Crystal record: CsTlSSe (Pmm2)

This crystal was modelled from RbInSSe (Pmm2; itself a randomly generated crystal) by replacing Rb by Cs, then replacing In by Tl.

Method
PBE: plane-wave DFT (GPAW), gave the structure
G0W0@PBE: many-body GW (ABINIT), at the PBE geometry
PET-OMat-S: machine-learned potential, relaxed for itself
mBJ: DFT with a model potential (VASP), at the PBE geometry

Computing times, on virtual CPUs of a shared server
Method | k-points | One run
PBE (GPAW) | 7×7×4 | 77 s on 2 CPUs
mBJ (VASP) | 7×7×4 | not given
HSE06 (PySCF) | 4×4×2 | not given
G0W0@PBE (ABINIT) | 3×3×2 | not given
PET-OMat-S | n/a | under 1 s on 1 CPU
One run is the wall time to compute the 4-atom cell from scratch, at fixed geometry with those k-points, plus any analysis of its bands, orbitals and charges, which differs between methods.

A machine-learned potential finds that this structure, once disturbed, distorts and gains at least 105 meV per atom. The G0W0@PBE gap is rough, as its k-mesh is coarse. Spin-orbit coupling is left out of the properties listed below, though the crystal holds Tl. The formation energy's elemental references include the S8 molecule.

Structure
{"space_group": "Pmm2 (No. 25)", "abc_angstrom": [4.283, 4.44, 8.366], "angles": [90, 90, 90], "sites": [["S", "1c", 0.5, 0, 0.8064], ["Se", "1b", 0, 0.5, 0.1725], ["Cs", "1d", 0.5, 0.5, 0.5053], ["Tl", "1a", 0, 0, 0.9859]]}

Cs has 2 S at 3.36 and 2 Se at 3.51 Å; Tl has 2 S at 2.62 and 2 Se at 2.71 Å.

Stability
At 0 K, PBE finds it unstable against strain.

Properties
Property | Method and value
Band gap (eV) | PBE gives 0.15, G0W0@PBE gives 0.90, mBJ gives 1.09
Formation energy (eV/atom) | PBE gives −0.532, PET-OMat-S gives −0.522
Volume per atom (Å³) | PBE gives 39.78, PET-OMat-S gives 40.12
Harmonic-mean electron mass (m_e) | mBJ gives 0.492
Highest TO phonon at Γ (cm⁻¹) | PBE gives 232, PET-OMat-S gives 229